Relaxed structures: Si/Ge on Si0.53125Ge0.46875(001)

Each layer is strained to the substrate's lattice, and an alloy is one quasirandom cell.

A superlattice of the two layers (Ge12Si12), relaxed in r2SCAN:
24
Lattice="3.9131 0 0 0 3.9131 0 0 0 33.274" pbc="T T T"
Si 0 0 0.681
Si 1.957 0 2.012
Si 1.957 1.957 3.349
Si 0 1.957 4.687
Si 0 0 6.024
Si 1.957 0 7.362
Si 1.957 1.957 8.699
Si 0 1.957 10.037
Si 0 0 11.374
Si 1.957 0 12.712
Si 1.957 1.957 14.049
Si 0 1.957 15.38
Ge 0 0 16.761
Ge 1.957 0 18.203
Ge 1.957 1.957 19.639
Ge 0 1.957 21.076
Ge 0 0 22.512
Ge 1.957 0 23.949
Ge 1.957 1.957 25.386
Ge 0 1.957 26.823
Ge 0 0 28.26
Ge 1.957 0 29.696
Ge 1.957 1.957 31.132
Ge 0 1.957 32.573
